Relaxed structures from a DFT study of interstitial H in amorphous In-Ga-Zn oxide (In:Ga:Zn = 3:2:1)

They can include metastable forms and reference structures, such as a clean host or a free molecule. Learned potentials proposed many of the starting structures, and made any amorphous part.

A periodic cell (Ga24HIn36O102Zn12, charge -1), relaxed in HSE06:
175
Lattice="13.0773 0 0 0 13.0773 0 0 0 13.0773" pbc="T T T"
O 7.265 1.09 0.016
In 1.023 3.947 0.272
O 5.245 6.683 0.44
Ga 11.846 1.255 0.661
In 10.517 9.185 0.705
O 0.84 10.382 0.716
In 8.674 12.775 0.83
O 2.866 4.837 0.895
In 8.876 5.098 0.864
O 2.98 12.317 0.948
O 12.459 8.15 0.963
O 3.165 8.928 1.042
O 1.881 2.15 1.207
O 7.685 11.061 1.389
O 4.928 1.329 1.502
O 0.006 0.15 1.562
Zn 7.64 8.371 1.562
Ga 1.245 8.773 1.644
In 6.8 2.309 1.743
O 5.452 3.982 1.692
In 3.63 2.944 1.945
O 10.381 5.888 2.048
O 11.294 2.353 2.057
O 0.193 4.537 2.109
O 7.777 6.507 2.138
O 10.92 10.801 2.145
O 8.453 3.549 2.216
In 12.351 6.389 2.198
O 1.35 7.022 2.309
O 6.056 9.226 2.358
In 12.875 11.297 2.398
Zn 4.221 12.797 2.374
Ga 2.69 5.79 2.479
In 5.874 5.844 2.476
O 9.466 8.611 2.539
O 8.834 0.717 2.553
Ga 4.298 8.665 2.558
Ga 9.65 2.333 2.853
Zn 1.252 0.813 2.963
O 4.141 6.869 3.026
Ga 12.514 3.264 3.144
O 0.768 9.598 3.231
Ga 6.826 10.831 3.159
O 5.858 12.419 3.334
O 3.088 0.817 3.55
O 3.09 4.302 3.558
Ga 10.014 10.057 3.587
In 9.46 6.794 3.755
O 6.596 2.195 3.865
O 0.601 2.221 4.029
O 3.706 9.588 4.039
O 8.599 11.133 3.999
O 11.82 6.936 4.193
O 0.643 12.188 4.161
O 6.212 5.077 4.404
Zn 9.222 13.038 4.357
O 11.514 3.871 4.502
O 9.289 2.274 4.64
Zn 2.02 10.564 4.622
Ga 6.264 0.595 4.663
Zn 1.969 3.389 4.728
Zn 12.821 8.588 4.661
O 11.045 0.255 4.848
In 7.741 3.723 4.839
O 11.21 9.729 4.92
O 6.338 10.374 5.021
O 9.129 5.314 5.157
Ga 3.234 0.46 5.313
O 8.752 8.192 5.393
Ga 4.908 9.354 5.461
Ga 12.586 12.683 5.527
O 5.724 7.684 5.632
O 7.714 0.018 5.732
In 4.829 5.773 5.696
In 11.961 5.426 5.787
O 4.914 0.893 5.855
In 10.954 2.241 5.852
O 1.069 9.398 5.908
Zn 7.87 11.013 5.94
O 2.89 11.867 5.913
O 3.01 6.527 6.025
O 2.524 1.983 6.241
O 0.832 4.086 6.193
Ga 7.315 7.922 6.516
O 12.716 1.221 6.662
O 0.212 6.672 6.715
In 10.3 8.969 6.655
Zn 2.452 8.188 6.783
O 8.063 3.297 6.945
Ga 0.891 2.477 7.032
O 3.937 9.506 7.026
Zn 1.751 5.545 7.08
O 12.654 11.715 7.095
O 11.029 3.932 7.168
O 4.871 4.288 7.235
O 9.258 10.685 7.188
In 9.343 5.3 7.295
O 10.77 6.941 7.257
In 8.114 1.074 7.525
Ga 0.522 10.124 7.519
In 4.204 2.101 7.574
O 7.592 6.388 7.565
Ga 3.552 11.356 7.588
O 10.179 1.244 7.695
O 7.035 9.137 7.879
O 11.957 9.262 8.04
Zn 6.582 3.593 8.09
O 6.175 1.57 8.195
Ga 12.532 7.447 8.191
O 3.699 0.148 8.435
O 1.281 8.378 8.404
In 11.875 0.011 8.531
O 1.991 10.847 8.564
O 5.101 11.191 8.658
O 1.057 2.441 8.86
O 2.288 5.54 8.878
H 1.18 1.475 8.974
In 8.258 10.545 9.022
O 7.637 12.596 8.98
Ga 5.575 12.959 9.046
In 10.534 2.945 9.074
O 5.234 7.137 9.134
In 4.28 5.149 9.237
Ga 6.95 6.514 9.288
In 5.386 9.221 9.275
O 3.902 3.046 9.399
O 9.603 4.839 9.408
O 6.489 4.702 9.652
In 1.773 12.651 9.835
O 12.487 6.776 9.913
O 9.594 9.173 9.868
Zn 11.349 9.899 9.871
O 10.904 11.824 9.885
O 11.722 1.478 10.007
O 12.25 4.088 10.045
O 8.64 2.339 10.076
In 2.006 9.192 10.152
In 1.124 5.476 10.498
O 6.973 9.783 10.569
Ga 13.019 2.582 10.727
O 5.822 0.452 10.754
O 7.983 6.723 10.754
In 7.861 0.673 10.94
In 8.167 4.249 10.932
O 13.016 9.474 10.856
Ga 3.236 2.559 10.99
In 11.045 5.53 10.961
O 3.985 9.107 11.041
Ga 8.986 8.145 11.241
O 1.617 3.47 11.287
O 3.918 5.503 11.27
O 2.856 0.763 11.446
O 2.01 11.029 11.359
O 1.783 7.489 11.525
Ga 10.848 12.235 11.681
O 8.686 12.024 11.826
O 10.619 7.481 11.988
In 12.77 7.68 11.982
O 12.93 12.626 11.958
Ga 0.151 10.825 12.146
O 9.847 4.494 12.23
In 3.777 7.348 12.239
O 4.455 2.743 12.327
O 13.017 5.554 12.312
In 7.125 10.607 12.435
O 11.262 10.574 12.424
In 5.008 0.626 12.611
O 12.849 2.285 12.606
O 7.218 4.372 12.745
In 5.17 4.674 12.717
In 3.45 10.661 12.817
O 5.299 11.537 12.767
O 8.495 8.925 12.901
O 10.441 0.426 12.979
In 1.529 0.45 13.063

A periodic cell (Ga24HIn36O102Zn12, charge -1), relaxed in r2SCAN:
175
Lattice="13.0773 0 0 0 13.0773 0 0 0 13.0773" pbc="T T T"
O 7.301 1.093 0.033
In 1.089 3.962 0.224
O 5.339 6.792 0.533
Ga 11.794 1.292 0.638
In 10.588 9.349 0.555
O 0.88 10.466 0.561
In 8.741 12.754 0.837
In 8.977 5.129 0.911
O 12.589 8.188 0.924
O 2.947 4.851 1.006
O 3.185 8.95 1.081
O 2.792 12.416 1.194
O 1.927 2.231 1.273
O 13.074 0.171 1.438
O 7.655 11.088 1.361
O 4.908 1.419 1.487
Zn 7.709 8.43 1.519
Ga 1.254 8.787 1.573
In 6.809 2.429 1.655
O 5.441 4.054 1.767
O 11.273 2.443 1.981
O 0.235 4.59 2.047
O 10.936 10.879 2.049
O 10.471 5.868 2.11
In 3.64 2.985 2.209
In 12.413 6.466 2.224
O 7.863 6.566 2.163
O 8.486 3.583 2.304
In 12.929 11.353 2.299
O 1.4 7.085 2.424
O 9.553 8.641 2.448
O 6.082 9.205 2.381
Zn 4.219 12.896 2.394
In 5.941 5.94 2.508
O 9.006 0.643 2.594
Ga 2.686 5.793 2.576
Ga 4.32 8.657 2.606
Zn 1.311 0.85 2.862
Ga 9.674 2.32 2.877
Ga 12.498 3.346 3.08
O 4.154 6.866 3.156
O 0.802 9.678 3.156
Ga 6.814 10.835 3.151
O 5.824 12.429 3.306
Ga 10.03 10.094 3.505
O 3.134 1.054 3.597
O 6.632 2.191 3.81
O 2.994 4.346 3.783
In 9.507 6.827 3.759
O 0.469 2.155 3.935
O 8.581 11.101 3.995
O 3.682 9.573 4.072
O 0.692 12.274 4.092
O 11.892 6.98 4.24
O 11.443 3.941 4.413
O 6.231 5.087 4.403
Zn 9.239 13.002 4.407
Ga 6.234 0.606 4.615
Zn 12.86 8.659 4.603
Zn 2.027 10.592 4.593
O 9.352 2.192 4.683
Zn 1.776 3.283 4.841
In 7.787 3.732 4.789
O 11.228 9.752 4.845
O 6.28 10.395 5.003
O 9.099 5.35 5.175
O 10.947 13.038 5.325
Ga 3.206 0.571 5.355
O 8.761 8.235 5.365
Ga 4.882 9.354 5.501
Ga 12.776 12.814 5.537
In 4.781 5.734 5.638
O 5.705 7.678 5.675
O 7.649 13.045 5.689
In 11.067 2.308 5.839
In 12.064 5.406 5.804
O 4.925 0.947 5.87
O 1.095 9.402 5.897
O 2.86 11.938 5.868
Zn 7.792 10.945 5.999
O 0.616 3.975 6.176
O 2.44 1.981 6.397
Ga 7.328 7.939 6.507
O 12.763 1.317 6.594
O 3.12 6.383 6.571
In 10.355 8.921 6.575
O 0.377 6.627 6.819
Zn 2.369 8.108 6.814
O 7.985 3.304 6.921
O 3.859 9.512 7.047
O 12.703 11.702 7.038
O 9.406 10.812 7.102
O 11 3.899 7.198
O 4.932 4.293 7.243
Zn 1.711 5.261 7.195
O 10.871 6.897 7.179
In 9.402 5.286 7.318
In 7.926 1.154 7.388
Ga 0.858 2.382 7.533
Ga 0.532 10.136 7.538
Ga 3.493 11.395 7.535
O 10.005 1.221 7.606
In 4.214 2.203 7.56
O 7.742 6.512 7.64
In 10.807 12.356 7.637
O 7.138 9.38 7.679
O 11.949 9.236 8.001
Zn 6.619 3.668 8.186
Ga 12.547 7.413 8.201
O 6.097 1.638 8.312
O 5.123 11.278 8.44
O 3.664 0.222 8.507
O 1.46 3.871 8.545
O 1.289 8.48 8.45
O 1.928 11.052 8.579
O 7.654 12.661 8.878
H 2.303 3.552 8.981
O 5.353 7.259 8.982
Ga 5.59 12.967 9.019
In 10.335 2.698 9.098
In 4.258 5.386 9.134
In 5.434 9.335 9.125
In 8.409 10.62 9.085
O 0.831 1.319 9.231
Ga 7.011 6.576 9.327
O 3.752 3.193 9.361
O 9.681 4.8 9.427
O 10.473 11.519 9.564
O 6.463 4.804 9.69
O 9.567 8.95 9.752
O 12.522 6.654 9.886
Zn 11.313 9.749 9.903
In 2.046 12.811 9.888
O 8.42 2.48 10.05
O 12.087 3.321 10.011
In 2.092 9.26 10.179
O 11.014 0.903 10.355
In 1.677 5.597 10.538
O 6.958 9.931 10.476
Ga 12.692 1.669 10.663
O 5.853 0.166 10.795
In 11.403 5.084 10.836
O 13.04 9.517 10.804
In 7.819 0.759 10.906
O 7.946 6.716 10.879
O 4.102 9.128 10.89
In 8.211 4.421 10.991
Ga 3.401 2.669 11.065
O 4.066 5.695 11.289
Ga 9.033 8.113 11.282
O 2.148 11.075 11.317
Ga 10.555 12.413 11.308
O 1.924 3.656 11.431
O 3.045 0.848 11.515
O 0.326 12.833 11.469
O 1.864 7.624 11.66
O 8.642 12.077 11.729
In 12.792 7.634 11.902
Ga 0.166 11 11.972
O 4.856 2.794 12.133
O 10.683 7.813 12.134
O 9.951 4.642 12.225
O 0.032 5.504 12.16
O 11.334 10.921 12.218
In 3.932 7.544 12.283
In 7.006 10.671 12.398
O 12.933 2.154 12.531
In 5.087 0.667 12.623
In 5.201 4.756 12.794
O 8.436 9.042 12.833
O 7.295 4.371 12.87
O 10.444 0.399 12.972
In 1.574 0.63 13.043
In 3.276 10.801 13.035
O 5.189 11.57 12.967

A periodic cell (Ga24HIn36O102Zn12, charge -1), relaxed in HSE06:
175
Lattice="13.0773 0 0 0 13.0773 0 0 0 13.0773" pbc="T T T"
O 7.284 1.118 0.048
In 1.084 3.965 0.205
O 5.335 6.796 0.545
Ga 11.804 1.284 0.638
In 10.592 9.349 0.561
O 0.865 10.464 0.568
In 8.721 12.796 0.83
In 8.99 5.125 0.908
O 12.599 8.169 0.918
O 2.926 4.858 0.997
O 3.187 8.969 1.071
O 2.823 12.414 1.145
O 1.917 2.229 1.246
O 0.007 0.161 1.436
O 7.657 11.129 1.353
O 4.895 1.429 1.497
Zn 7.701 8.4 1.523
Ga 1.254 8.786 1.569
In 6.791 2.423 1.68
O 5.448 4.057 1.75
O 11.269 2.428 1.982
O 0.177 4.592 1.989
In 3.62 3.012 2.142
O 10.459 5.889 2.114
O 10.965 10.832 2.057
O 7.847 6.542 2.18
In 12.408 6.472 2.232
O 8.489 3.559 2.252
In 12.938 11.348 2.301
O 1.4 7.082 2.417
O 6.086 9.226 2.361
Zn 4.204 12.911 2.405
In 5.932 5.921 2.529
O 9.54 8.629 2.455
O 9.022 0.635 2.598
Ga 2.691 5.801 2.568
Ga 4.33 8.661 2.587
Zn 1.29 0.857 2.869
Ga 9.667 2.316 2.867
Ga 12.481 3.362 3.063
O 4.162 6.875 3.126
Ga 6.819 10.845 3.141
O 0.812 9.679 3.152
O 5.82 12.43 3.313
Ga 10.027 10.076 3.503
O 3.106 1.017 3.602
O 2.969 4.319 3.721
O 6.668 2.183 3.815
In 9.494 6.816 3.762
O 0.463 2.184 3.909
O 8.589 11.097 3.983
O 3.701 9.573 4.057
O 0.657 12.271 4.097
O 11.914 6.967 4.244
O 11.462 3.958 4.419
O 6.197 5.056 4.42
Zn 9.242 13.004 4.406
Ga 6.233 0.607 4.616
Zn 12.863 8.664 4.595
Zn 2.037 10.575 4.607
O 9.369 2.218 4.672
Zn 1.777 3.284 4.829
In 7.777 3.725 4.816
O 11.219 9.735 4.844
O 6.295 10.383 4.995
O 9.066 5.351 5.172
Ga 3.21 0.562 5.36
O 8.77 8.232 5.382
O 10.928 13.037 5.355
Ga 4.889 9.353 5.49
Ga 12.753 12.805 5.546
In 4.827 5.754 5.709
O 5.725 7.685 5.69
O 7.649 13.051 5.687
In 11.068 2.324 5.835
In 12.096 5.402 5.81
O 4.923 0.967 5.856
O 1.082 9.404 5.908
O 2.871 11.933 5.875
Zn 7.807 10.951 5.976
O 0.632 3.978 6.173
O 2.453 1.97 6.399
O 3.086 6.383 6.461
Ga 7.341 7.955 6.527
O 12.761 1.328 6.568
In 10.363 8.924 6.573
Zn 2.368 8.104 6.826
O 7.967 3.282 6.922
O 0.369 6.609 6.866
O 3.855 9.513 7.019
O 12.681 11.703 7.05
O 9.402 10.803 7.107
O 10.989 3.906 7.181
Zn 1.73 5.259 7.206
O 10.868 6.907 7.164
O 4.922 4.309 7.282
In 9.416 5.301 7.308
In 7.918 1.142 7.388
Ga 0.87 2.362 7.518
Ga 0.527 10.14 7.547
Ga 3.483 11.37 7.543
O 9.991 1.215 7.621
In 4.207 2.195 7.575
O 7.752 6.511 7.637
In 10.788 12.351 7.638
O 7.133 9.375 7.713
O 11.946 9.238 8.006
Zn 6.609 3.647 8.203
Ga 12.529 7.419 8.212
O 6.092 1.623 8.295
O 3.667 0.219 8.509
O 1.49 3.827 8.518
O 1.292 8.497 8.463
O 5.078 11.253 8.503
O 1.916 11.063 8.578
O 7.627 12.653 8.875
H 2.313 3.53 8.983
O 5.361 7.255 8.986
Ga 5.575 12.956 9.029
In 10.324 2.688 9.098
In 8.403 10.62 9.086
O 0.823 1.292 9.227
In 4.266 5.376 9.183
In 5.449 9.325 9.173
Ga 7.018 6.572 9.318
O 3.784 3.181 9.381
O 9.69 4.784 9.407
O 10.451 11.531 9.561
O 6.486 4.805 9.694
O 9.559 8.975 9.774
O 12.448 6.694 9.897
Zn 11.309 9.765 9.916
In 2.052 12.807 9.891
O 12.075 3.302 9.993
O 8.434 2.484 10.08
In 2.084 9.243 10.199
O 11.015 0.897 10.371
In 1.717 5.603 10.54
O 6.963 9.956 10.496
Ga 12.691 1.657 10.654
O 5.836 0.236 10.789
In 11.422 5.069 10.809
O 13.041 9.512 10.822
In 7.798 0.775 10.903
O 7.967 6.731 10.853
O 4.094 9.098 10.901
In 8.243 4.445 10.98
Ga 3.409 2.669 11.079
O 4.114 5.696 11.317
Ga 9.037 8.125 11.293
O 2.161 11.056 11.313
Ga 10.544 12.416 11.315
O 1.937 3.664 11.432
O 3.042 0.85 11.513
O 0.349 12.816 11.477
O 1.865 7.621 11.678
O 8.628 12.117 11.732
In 12.787 7.622 11.898
Ga 0.165 10.994 11.981
O 0.051 5.498 12.108
O 10.686 7.851 12.148
O 4.835 2.803 12.178
O 9.97 4.698 12.21
O 11.328 10.924 12.207
In 3.929 7.53 12.299
In 7.029 10.68 12.412
O 12.93 2.14 12.518
In 5.081 0.673 12.633
O 7.324 4.421 12.839
In 5.253 4.767 12.787
O 8.429 9.043 12.846
O 5.203 11.575 12.919
O 10.45 0.385 12.992
In 1.579 0.621 13.039
In 3.302 10.8 13.009
